Relaxed surfaces of Ba4Zr3TiO12 (P4/mmm)

Miller indices refer to the conventional cell with roughly a = 4.2 Å, c = 16.8 Å. A slab's termination, or an adsorbate's site, needn't be the most stable one. Unless it was free, the lattice is the bulk crystal's, which may come from another functional.

A (214) slab (28 Ba, 84 O, 7 Ti and 21 Zr atoms), relaxed in r2SCAN+rVV10 with the first 52 atoms held:
140
Lattice="9.2862 0 0 3.7145 18.1142 0 0 0 27.7045" pbc="T T F"
Ba 7.429 8.018 12.134
O 5.572 10.308 12.122
Zr 10.215 10.311 12.121
Ba 3.714 12.625 12.098
O 3.714 1.118 12.182
Zr 8.358 1.114 12.184
Ba 1.857 3.408 12.171
Zr 4.643 5.713 12.152
O 9.286 5.713 12.152
Ti 6.5 14.77 12.152
O 11.143 14.77 12.152
Ba 9.286 16.914 12.206
O 6.5 13.015 12.941
O 6.5 1.499 13.029
O 4.643 3.79 13.017
O 2.786 6.094 12.999
O 10.215 8.397 12.982
O 8.358 10.688 12.969
O 4.643 15.151 12.999
O 12.072 17.286 13.057
O 5.572 6.474 13.846
Zr 10.215 6.474 13.846
Ba 3.714 8.779 13.828
Zr 6.5 11.073 13.815
O 11.143 11.069 13.816
Ba 9.286 13.387 13.792
O 7.429 15.531 13.846
Ti 12.072 15.531 13.846
Zr 4.643 1.876 13.877
O 9.286 1.879 13.876
Ba 7.429 4.169 13.864
Ba 5.572 17.676 13.9
O 12.072 13.777 14.635
O 2.786 2.26 14.723
O 10.215 4.552 14.711
O 8.358 6.855 14.693
O 6.5 9.159 14.675
O 4.643 11.45 14.663
O 10.215 15.912 14.693
O 8.358 18.048 14.751
O 1.857 7.236 15.54
Zr 6.5 7.236 15.54
Ba 9.286 9.541 15.522
Zr 2.786 11.834 15.509
O 7.429 11.831 15.51
Ba 5.572 14.149 15.486
O 3.714 16.293 15.54
Ti 8.358 16.293 15.54
Ba 7.429 0.323 15.594
Zr 0.929 2.638 15.571
O 5.572 2.641 15.57
Ba 3.714 4.931 15.558
O 7.416 0.322 7.505
O 3.678 4.951 7.482
O 4.681 14.819 8.178
O 6.491 12.816 8.319
Ba 9.206 1.634 8.588
Ba 5.381 6.308 8.662
Ba 7.325 15.261 8.735
Zr 8.24 8.721 8.789
Ba 11.219 11.339 8.803
Zr 2.68 4.149 8.865
O 3.537 8.497 8.92
Zr 10.155 17.645 8.908
O 5.256 17.815 8.935
O 7.08 4.135 8.958
O 9.387 13.193 9.038
Ti 4.905 13.275 8.955
O 4.606 0.033 9.442
O 10.134 4.7 9.389
O 8.348 6.955 9.375
O 6.525 9.14 9.381
O 2.855 2.307 9.535
O 4.363 11.388 9.473
O 10.247 15.782 9.584
O 12.016 13.548 9.756
O 9.333 9.578 10.104
Zr 8.256 4.828 10.333
Zr 4.518 9.516 10.285
Ti 10.325 13.993 10.343
Zr 2.705 0.313 10.35
O 7.43 0.431 10.379
O 3.695 5 10.362
Ba 3.786 16.086 10.378
Ba 5.539 2.602 10.505
Ba 1.903 7.243 10.538
Ba 7.488 11.967 10.527
O 5.551 13.954 10.611
O 8.325 3.054 11.328
O 6.514 5.463 11.313
O 4.674 7.621 11.322
O 2.725 9.841 11.262
O 10.208 12.164 11.313
O 8.216 14.457 11.341
O 6.456 16.548 11.285
O 0.93 0.896 11.36
O 8.372 14.542 16.349
O 0.961 0.73 16.415
O 8.367 2.984 16.398
O 6.497 5.337 16.403
O 4.643 7.563 16.358
O 2.787 9.937 16.364
O 10.224 12.141 16.354
O 6.637 16.652 16.391
Ba 11.179 14.882 17.08
Ba 3.736 1.106 17.185
Ba 9.287 5.706 17.207
Ba 5.562 10.319 17.163
O 9.347 17.041 17.208
O 1.861 3.427 17.33
O 7.433 8.012 17.31
O 3.725 12.583 17.284
Zr 8.431 12.652 17.345
Zr 6.58 3.477 17.42
Zr 2.866 8.079 17.398
Ti 4.72 17.149 17.391
O 4.62 15.324 18.109
O 12.139 17.454 18.12
O 6.503 1.491 18.233
O 8.296 10.734 18.225
O 4.688 3.773 18.295
O 2.748 6.134 18.267
O 10.262 8.409 18.269
O 6.559 13.013 18.26
Ti 10.362 17.815 18.583
O 4.039 8.895 18.721
O 9.547 13.5 18.703
O 5.694 17.843 18.678
O 7.728 4.3 18.759
Zr 8.415 8.847 18.83
Zr 4.704 13.464 18.783
Zr 2.844 4.232 18.861
Ba 7.671 15.706 18.916
Ba 9.353 2.017 19.113
Ba 5.677 6.657 19.082
Ba 11.24 11.295 19.056
O 9.547 17.149 19.941
O 3.682 12.669 20.149
O 1.85 3.372 20.204
O 7.418 8.01 20.186

A (210) slab (24 Ba, 72 O, 6 Ti and 18 Zr atoms), relaxed in r2SCAN+rVV10 with the first 40 atoms held:
120
Lattice="9.2862 0 0 0 16.5208 0 0 0 26.0148" pbc="T T F"
Zr 2.786 0 11.614
O 7.429 0 11.614
O 2.786 2.108 11.614
Zr 2.786 4.207 11.614
O 7.429 4.203 11.614
O 2.786 6.336 11.614
Ti 2.786 8.26 11.614
O 7.429 8.26 11.614
O 2.786 10.184 11.614
Zr 2.786 12.314 11.614
O 7.429 12.318 11.614
O 2.786 14.413 11.614
O 0.929 0 12.543
Ba 5.572 2.11 12.543
O 0.929 4.203 12.543
Ba 5.572 6.327 12.543
O 0.929 8.26 12.543
Ba 5.572 10.194 12.543
O 0.929 12.318 12.543
Ba 5.572 14.411 12.543
O 3.714 0 13.472
Zr 8.358 0 13.472
O 8.358 2.108 13.472
O 3.714 4.203 13.472
Zr 8.358 4.207 13.472
O 8.358 6.336 13.472
O 3.714 8.26 13.472
Ti 8.358 8.26 13.472
O 8.358 10.184 13.472
O 3.714 12.318 13.472
Zr 8.358 12.314 13.472
O 8.358 14.413 13.472
O 6.5 0 14.4
Ba 1.857 2.11 14.4
O 6.5 4.203 14.4
Ba 1.857 6.327 14.4
O 6.5 8.26 14.4
Ba 1.857 10.194 14.4
O 6.5 12.318 14.4
Ba 1.857 14.411 14.4
O 1.134 2.116 7.606
O 1.134 14.405 7.606
O 1.09 6.373 7.69
O 1.09 10.148 7.69
Zr 0.827 0 7.983
Zr 0.818 4.227 7.994
Zr 0.818 12.294 7.994
O 5.176 0 8.093
O 5.175 4.214 8.105
O 5.175 12.307 8.105
Ti 0.746 8.26 8.212
O 5.428 8.26 8.199
Ba 3.862 2.107 8.769
Ba 3.847 6.298 8.845
Ba 3.847 10.223 8.845
Ba 3.862 14.413 8.769
O 8.45 0 8.855
O 8.445 4.191 8.859
O 8.413 8.26 8.898
O 8.445 12.33 8.859
O 1.911 0 9.568
Zr 6.4 0 9.599
O 1.914 4.211 9.571
Zr 6.405 4.211 9.605
Ti 6.439 8.26 9.617
O 1.914 12.31 9.571
Zr 6.405 12.31 9.605
O 1.777 8.26 9.686
O 6.475 2.108 9.836
O 6.475 14.413 9.836
O 6.468 6.323 9.867
O 6.468 10.198 9.867
O 4.487 8.26 10.732
O 4.646 0 10.77
Ba 9.096 2.103 10.775
O 4.639 4.214 10.766
Ba 9.119 6.302 10.814
Ba 9.119 10.218 10.814
O 4.639 12.307 10.766
Ba 9.096 14.418 10.775
O 0.135 0 15.304
O 0.105 4.193 15.306
Zr 4.69 4.195 15.346
O 4.618 6.302 15.311
O 0.047 8.26 15.254
Ti 4.734 8.26 15.283
O 4.618 10.219 15.311
O 0.105 12.327 15.306
Zr 4.69 12.326 15.346
Zr 4.7 0 15.361
O 4.585 2.099 15.358
O 4.585 14.422 15.358
O 2.818 8.26 16.255
O 2.828 0 16.426
O 2.824 4.198 16.414
O 2.824 12.323 16.414
Ba 7.343 6.247 16.532
Ba 7.343 10.274 16.532
Ba 7.334 2.099 16.731
Ba 7.334 14.421 16.731
Ti 0.764 8.26 16.968
O 5.409 8.26 17.037
Zr 0.793 4.211 17.145
Zr 0.793 12.31 17.145
Zr 0.804 0 17.152
O 5.394 4.192 17.247
O 5.394 12.329 17.247
O 5.396 0 17.268
O 1.151 6.328 17.285
O 1.151 10.193 17.285
O 1.16 2.105 17.395
O 1.16 14.415 17.395
Ba 3.756 6.306 17.774
O 8.539 8.26 17.826
Ba 3.756 10.214 17.774
Ba 3.788 2.106 17.852
Ba 3.788 14.414 17.852
O 8.359 0 17.96
O 8.359 4.202 17.957
O 8.359 12.318 17.957

A (211) slab (24 Ba, 72 O, 6 Ti and 18 Zr atoms), relaxed in r2SCAN+rVV10 with the first 45 atoms held:
120
Lattice="9.2862 0 0 -3.7145 16.6249 0 0 0 26.6565" pbc="T T F"
O 2.786 4.799 11.357
Zr 0.929 12.963 11.374
O 5.572 12.967 11.374
Ba 7.429 2.719 11.591
O 0.929 10.847 11.612
O 2.786 0.622 11.827
Ti 0.929 8.935 11.827
O 5.572 8.935 11.827
O 0.929 7.023 12.042
Ba 3.714 15.151 12.063
Zr 0.929 4.906 12.28
O 5.572 4.903 12.28
O -0.929 13.071 12.296
O 0.929 2.821 12.514
Ba 3.714 10.96 12.534
Zr 0.929 0.726 12.75
O 5.572 0.726 12.75
O -0.929 9.039 12.75
Ba 3.714 7.117 12.966
O -2.786 15.256 12.985
O -0.929 5.007 13.203
Zr -2.786 13.171 13.22
O 1.857 13.174 13.219
Ba 3.714 2.926 13.437
O 6.5 11.054 13.458
O 8.358 0.83 13.673
O 1.857 9.142 13.673
Ti 6.5 9.142 13.673
O 6.5 7.23 13.887
Ba 0 15.358 13.908
O 1.857 5.11 14.126
Zr 6.5 5.114 14.125
O 4.643 13.278 14.142
O 6.5 3.029 14.36
Ba 0 11.168 14.379
O 1.857 0.934 14.595
Zr 6.5 0.934 14.595
O 4.643 9.246 14.595
Ba 0 7.324 14.811
O 2.786 15.464 14.831
O 4.643 5.214 15.049
O -1.857 13.382 15.065
Zr 2.786 13.378 15.065
Ba 0 3.134 15.282
O 2.786 11.262 15.303
O -0.222 9.372 7.43
Ba 5.336 2.324 8.111
O -0.604 6.396 8.091
O 0.974 0.318 8.343
O 8.208 2.495 8.32
Ti -1.007 8.252 8.435
O 3.573 8.583 8.425
Ba 1.773 14.748 8.631
O 3.626 4.215 8.683
Zr 8.27 4.487 8.694
O -2.795 12.77 8.737
Ba 1.753 10.489 8.935
O 3.915 0.293 9.002
Zr 8.499 0.322 9.05
O 6.541 8.623 9.071
O 4.418 14.908 9.116
Ba 2.054 6.698 9.283
O 6.532 4.554 9.478
O 0.181 12.908 9.504
Zr 4.793 12.754 9.571
Ba 1.971 2.338 9.686
Ti 4.709 8.751 9.739
O 6.497 0.58 9.791
O 4.585 10.709 9.794
Ba -1.736 14.868 9.765
O -0.059 8.621 9.999
O 0.08 4.522 10.289
O 4.597 6.822 10.263
O 2.781 12.898 10.325
Zr 4.569 4.759 10.37
Ba -1.861 10.872 10.568
O 4.704 2.619 10.698
Zr 4.644 0.527 10.885
O -0.134 0.616 10.904
O 2.59 8.848 10.955
O 1.069 15.082 11.156
Ba 7.278 6.969 11.289
O 4.629 0.918 15.418
O -1.845 9.312 15.441
Ti 2.802 9.279 15.507
Ba -3.473 15.613 15.588
O 2.703 7.392 15.663
O 0.958 13.445 15.941
Zr 2.762 5.243 16.038
O 7.479 5.299 15.987
O 2.836 3.184 16.136
Ba 5.554 11.257 16.186
O 0.933 9.439 16.436
O 7.424 1.055 16.572
Zr 2.919 1.179 16.585
O -0.879 15.628 16.625
Ba 5.462 7.459 16.872
O 0.91 5.421 16.959
Ti -1.126 9.481 17.144
O -0.821 11.439 17.122
Zr -0.831 13.586 17.07
O 3.532 9.493 17.222
O 0.888 1.157 17.315
O 3.675 13.562 17.284
Ba 5.303 3.653 17.579
Ba 1.653 15.825 17.62
O 3.651 5.761 17.746
O -0.714 7.629 17.677
Zr -1.059 5.523 17.793
Ba 1.712 11.501 17.803
O 6.653 9.643 17.995
O -2.851 13.841 17.973
O 4.119 1.352 18.117
Zr 8.492 1.399 18.139
O 8.239 3.337 18.237
Ba 1.933 7.588 18.211
O 0.415 13.707 18.556
O 6.552 5.68 18.665
Zr 4.773 14.163 18.721
O 4.382 16.04 18.958

A (102) slab (12 Ba, 36 O, 3 Ti and 9 Zr atoms), relaxed in r2SCAN+rVV10 with the first 20 atoms held:
60
Lattice="4.1529 0 0 0 18.4912 0 0 0 26.0968" pbc="T T F"
O 2.076 3.649 11.645
O 0 8.207 11.612
Zr 2.076 8.204 11.61
O 2.076 12.895 11.645
O 0 17.583 11.677
Zr 2.076 17.586 11.679
Ba 0 5.377 12.513
O 2.076 0.998 12.636
O 2.076 10.079 12.553
Ba 0 14.78 12.592
O 0 2.717 13.5
Ti 2.076 2.717 13.5
O 2.076 7.274 13.467
O 0 11.962 13.5
Zr 2.076 11.962 13.5
O 2.076 16.65 13.533
O 2.076 4.436 14.364
Ba 0 9.145 14.407
O 2.076 13.846 14.447
Ba 0 0.056 14.486
O 0 0.769 7.643
O 0 9.885 7.566
Zr 2.076 10.202 7.997
Zr 2.076 1.105 8.069
O 2.076 15.173 8.134
O 2.076 5.594 8.225
Ba 0 7.039 8.836
Ba 0 16.526 8.828
O 2.076 11.863 8.894
O 2.076 2.748 8.97
O 2.076 9.068 9.554
Zr 2.076 13.941 9.629
O 2.076 18.468 9.637
Ti 2.076 4.649 9.709
O 0 4.598 9.899
O 0 13.854 9.887
O 2.076 6.344 10.729
Ba 0 11.224 10.801
O 2.076 15.72 10.817
Ba 0 2.052 10.859
O 2.076 1.8 15.273
Zr 2.076 6.259 15.335
O 2.076 10.846 15.322
O 0 6.382 15.353
Zr 2.076 15.647 15.422
O 0 15.801 15.447
O 2.076 8.123 16.433
O 2.076 17.584 16.524
Ba 0 3.57 16.614
Ba 0 13.042 16.836
Ti 2.076 1.03 16.937
O 0 0.792 17.033
O 2.076 5.49 17.225
Zr 2.076 10.177 17.175
O 2.076 14.983 17.334
O 0 9.781 17.475
Ba 0 7.137 17.852
Ba 0 16.735 17.902
O 2.076 2.389 18.009
O 2.076 11.922 17.966

A (215) slab (28 Ba, 84 O, 7 Ti and 21 Zr atoms), relaxed in r2SCAN+rVV10 with the first 56 atoms held:
140
Lattice="9.2862 0 0 0 18.9518 0 0 0 28.0759" pbc="T T F"
O 8.358 14.793 11.814
Zr 0.929 3.185 11.948
O 5.572 3.185 11.948
O 0.929 12.661 11.948
O 2.786 10.529 12.081
Ba 7.429 0.891 12.172
O 4.643 8.214 12.317
O 0 17.563 12.388
Zr 4.643 17.56 12.39
O 6.5 5.933 12.534
Ba 1.857 15.257 12.619
O 8.358 3.64 12.757
O 3.714 13.116 12.757
Ti 8.358 13.116 12.757
Ba 5.572 10.975 12.895
O 0.929 1.347 12.98
Zr 2.786 8.672 13.124
O 7.429 8.669 13.126
O 2.786 18.018 13.197
Ba 0 6.389 13.342
O 4.643 15.703 13.433
O 1.857 4.095 13.567
Zr 6.5 4.095 13.567
O 6.5 13.571 13.567
O 8.358 11.439 13.7
Ba 3.714 1.801 13.791
O 0.929 9.124 13.936
Zr 0.929 18.47 14.009
O 5.572 18.473 14.007
O 2.786 6.843 14.153
Ba 7.429 16.167 14.238
O 4.643 4.55 14.376
O 0 14.026 14.376
Ti 4.643 14.026 14.376
Ba 1.857 11.885 14.514
O 6.5 2.257 14.599
O 3.714 9.579 14.745
Zr 8.358 9.582 14.743
O 8.358 18.928 14.816
Ba 5.572 7.299 14.961
O 0.929 16.613 15.052
Zr 2.786 5.005 15.186
O 7.429 5.005 15.186
O 2.786 14.481 15.186
O 4.643 12.349 15.319
Ba 0 2.711 15.41
O 1.857 0.431 15.626
Zr 6.5 0.428 15.628
O 6.5 10.034 15.555
O 8.358 7.753 15.772
Ba 3.714 17.077 15.857
O 0.929 5.46 15.995
Ti 0.929 14.936 15.995
O 5.572 14.936 15.995
Ba 7.429 12.795 16.133
O 2.786 3.167 16.218
O 9.224 1.816 7.337
O 3.719 16.343 7.79
Ba 1.692 3.312 8.217
Zr 4.455 5.987 8.415
O 0.031 5.384 8.572
O 2.736 6.745 8.683
Ba 5.506 17.722 8.748
Zr 8.206 1.362 8.849
O 6.564 12.877 8.807
O 3.363 1.3 8.905
O 4.338 4.229 9.061
O 8.285 10.847 9.108
O 6.396 2.1 9.258
Ba 9.219 13.237 9.279
Zr 2.711 15.724 9.26
O 7.131 15.864 9.298
O 1.958 11.354 9.717
Ti 6.71 11.402 9.714
O 8.322 18.564 9.729
O 5.498 6.73 9.789
Ba 3.655 9.396 9.81
O 0.886 16.33 9.758
Zr 0.82 6.606 9.851
O 2.83 13.961 10.117
Zr 4.514 2.151 10.208
O 9.276 2.393 10.202
Ba 7.373 4.582 10.21
O 6.236 9.507 10.409
O 4.618 11.732 10.478
O 3.713 16.766 10.635
Ba 1.81 18.878 10.594
O 8.383 7.243 10.679
Zr 8.278 16.583 10.664
Ba 5.612 14.272 10.894
Ti 2.862 12.207 11.032
O 1.048 5.09 11.089
O 2.79 2.833 11.18
O 1.924 7.798 11.327
Ba 0.124 10.144 11.311
O 7.438 12.192 11.297
O 4.642 0.484 11.356
Zr 6.53 7.872 11.477
O 6.503 17.244 11.616
Ba 3.723 5.443 11.86
O 9.257 10.631 16.333
Zr 4.688 10.594 16.411
O 4.658 0.946 16.489
O 6.457 17.621 16.604
Ba 1.709 8.314 16.681
O 8.458 15.427 16.731
Ba 5.531 3.523 16.96
Zr 8.427 6.015 16.951
O 3.689 5.863 17.117
O 1.034 13.377 17.076
O 2.9 11.15 17.233
O 7.418 1.353 17.304
Ba 9.257 17.924 17.346
Zr 2.866 1.341 17.45
O 4.536 8.599 17.5
O 1.861 15.943 17.524
Ti 6.568 15.818 17.697
O 6.438 6.473 17.834
Ba 4.086 13.591 17.793
Zr 0.985 11.358 17.94
O 5.727 11.358 17.885
O 8.198 4.121 17.98
O 0.932 1.883 18.219
O 0.36 6.59 18.315
Zr 4.708 6.958 18.33
O 6.623 14.215 18.417
O 4.641 16.248 18.438
Ba 1.776 4.415 18.528
O 2.829 18.488 18.507
O 3.778 2.603 18.662
O 0.878 9.56 18.687
Ba 7.573 9.837 18.684
Zr 8.332 2.274 18.767
Ti 2.873 16.632 18.894
O 7.485 16.803 18.948
O 8.844 12.024 19.132
Ba 5.741 18.768 19.158
Ba 9.102 14.565 19.343
O 7.354 1.545 20.19
O 2.151 15.89 20.262
